Relaxed surfaces of TiHgS2 (P63/mmc)

Miller indices refer to the conventional cell with roughly a = 3.4 Å, c = 17.3 Å. A slab's termination, or an adsorbate's site, needn't be the most stable one. Unless it was free, the lattice is the bulk crystal's, which may come from another functional.

A (0001) slab (2 Hg, 4 S and 2 Ti atoms), relaxed in r2SCAN with the first 3 atoms held:
8
Lattice="3.3981 0 0 -1.6991 2.9428 0 0 0 29.96" pbc="T T F"
Hg 1.699 0.981 13.38
S 1.699 0.981 16.58
Ti 0 0 17.995
S 0 1.962 7.356
Ti 0 0 8.759
S 1.699 0.981 10.185
S 0 1.962 19.414
Hg 0 1.962 22.612

A (0001) slab (4 Hg, 8 S and 4 Ti atoms), relaxed in r2SCAN with the first 10 atoms held:
16
Lattice="3.3981 0 0 0 5.8857 0 0 0 33.1595" pbc="T T F"
Ti 0 0 11.965
Ti 1.699 2.943 11.965
S 0 1.962 13.38
S 1.699 4.905 13.38
Hg 0 1.962 16.58
Hg 1.699 4.905 16.58
S 0 1.962 19.779
S 1.699 4.905 19.779
Ti 0 0 21.195
Ti 1.699 2.943 21.195
Hg 1.699 5.128 7.72
S 1.699 0.981 10.554
S 0 3.931 10.551
S 1.699 0.988 22.608
S 0 3.924 22.606
Hg 0 2.185 25.44
